Relaxed point defects in Ba2CrO5 (C2/m)

Each is one defect in a periodic cell, named by the atoms that it adds and removes. Nearby atoms may have rearranged, and its site needn't be the most stable one. Unless it was free, the lattice is the bulk crystal's, which may come from another functional.

C in place of one O atom (Ba16CCr8O39, charge -1, atomic moments summing to 0.6 μB), loosely relaxed in r2SCAN:
64
Lattice="3.3516 5.9466 -6.7471 3.3516 -5.9466 -6.7471 -11.103 0 -6.8034" pbc="T T T"
Ba -5.215 -0.005 -18.503
C -2.393 -0.004 -17.908
Cr -0.666 -0.01 -17.941
O -0.274 -0.038 -16.326
O -4.687 -1.652 -15.093
O -4.682 1.659 -15.096
Ba -2.342 -0.011 -14.44
O -0.548 -1.512 -13.55
O -0.566 1.518 -13.572
O -7.705 -1.481 -13.474
O -7.697 1.476 -13.476
Ba 1.262 0.014 -12.793
Ba -5.876 -3.079 -12.621
Ba -5.872 3.084 -12.639
O -3.506 -4.56 -12.054
O -3.51 4.559 -12.091
O 3.573 -1.666 -11.931
O -3.574 -1.357 -11.904
O -3.581 1.346 -11.925
O 3.583 1.663 -11.935
Ba -1.263 3.016 -11.757
Ba -1.247 -3.012 -11.739
Ba -8.379 -0.002 -11.658
O 1.425 -3.099 -11.194
O 1.42 3.078 -11.214
Cr 3.062 -3.016 -11.119
O -5.752 -0.007 -11.074
Cr -4.107 -0.001 -11.121
Cr 3.057 3.01 -11.125
O -8.025 -3.017 -10.736
O -0.624 0.017 -10.715
O -8.001 3.011 -10.73
O -3.572 0.014 -9.579
O 3.501 -2.945 -9.545
O 3.487 2.948 -9.549
Cr -7.528 -2.948 -9.182
O -5.884 -2.879 -9.169
Cr -7.524 2.953 -9.169
Cr -0.222 0.011 -9.133
O -5.88 2.888 -9.129
O 1.42 0.017 -9.005
Ba -3.201 -2.975 -8.661
Ba -3.187 2.985 -8.644
O -8.118 -1.586 -8.452
Ba 4.108 -0.005 -8.461
O -0.853 -4.583 -8.406
O -0.804 -1.345 -8.382
O -0.81 1.357 -8.367
O -8.119 1.591 -8.442
O -0.837 4.604 -8.39
Ba -5.728 0.007 -7.587
Ba 1.546 -2.935 -7.515
Ba 1.541 2.923 -7.51
O -3.84 -1.498 -6.831
O -3.842 1.503 -6.817
O 3.327 -4.482 -6.739
O 3.316 4.476 -6.745
Ba -2.037 0.001 -6
O 0.333 -1.589 -5.109
O 0.343 1.586 -5.104
O -4.029 -0.005 -3.995
Cr -3.619 0.009 -2.413
O -1.981 0.022 -2.314
Ba 0.652 -0.001 -1.816

C in place of one O atom (Ba16CCr8O39, charge -2), loosely relaxed in r2SCAN:
64
Lattice="3.3516 5.9466 -6.7471 3.3516 -5.9466 -6.7471 -11.103 0 -6.8034" pbc="T T T"
Ba -5.001 -0.003 -18.406
Cr -0.754 -0.002 -17.965
O -2.478 -0.009 -17.677
C -0.019 -0.01 -16.49
O -4.704 -1.654 -15.125
O -4.699 1.664 -15.124
Ba -2.296 -0.007 -14.716
O -0.623 -1.533 -13.561
O -0.639 1.539 -13.572
O -7.716 -4.484 -13.527
O -7.714 -1.469 -13.498
O -7.702 1.468 -13.495
O -7.726 4.483 -13.532
Ba 1.187 0.01 -12.874
Ba -5.849 -3.043 -12.636
Ba -5.849 3.053 -12.639
O -3.601 -4.531 -12.125
O -3.6 4.538 -12.144
O 3.631 -1.623 -11.887
O 3.639 1.6 -11.894
Ba -1.337 -3.051 -11.75
O -3.632 -1.352 -11.838
O -3.646 1.36 -11.836
Ba -1.349 3.058 -11.757
Ba -8.405 -0.001 -11.677
O 1.414 -3.007 -11.265
O 1.414 2.977 -11.296
Cr 3.048 -2.97 -11.123
Cr -4.152 0.001 -11.05
Cr 3.047 2.946 -11.135
O -5.802 -0.009 -10.986
O -8.004 -3.036 -10.775
O -7.992 3.022 -10.767
O -0.612 0.015 -10.701
O 3.44 -2.943 -9.532
O -3.591 0.008 -9.521
O 3.425 2.927 -9.54
Cr -7.524 -2.952 -9.214
O -5.883 -2.903 -9.185
O -5.883 2.903 -9.155
Cr -7.525 2.954 -9.2
Cr -0.223 0.006 -9.116
O 1.416 0.007 -8.967
Ba -3.19 -2.986 -8.664
Ba -3.181 2.987 -8.649
O -8.116 -1.577 -8.513
Ba 4.081 0 -8.514
O -8.123 1.588 -8.488
O -0.775 -4.566 -8.364
O -0.816 -1.351 -8.369
O -0.816 1.352 -8.35
O -0.76 4.575 -8.352
Ba 1.546 -2.987 -7.479
Ba -5.788 0.009 -7.542
Ba 1.543 2.976 -7.468
O -3.864 -1.489 -6.824
O -3.864 1.492 -6.811
Ba -2.057 -0.001 -6.03
O 0.322 -1.645 -5.115
O 0.323 1.622 -5.108
O -3.897 -0.008 -3.97
Cr -3.57 0.004 -2.371
O -1.925 0.015 -2.214
Ba 0.684 0.001 -1.82
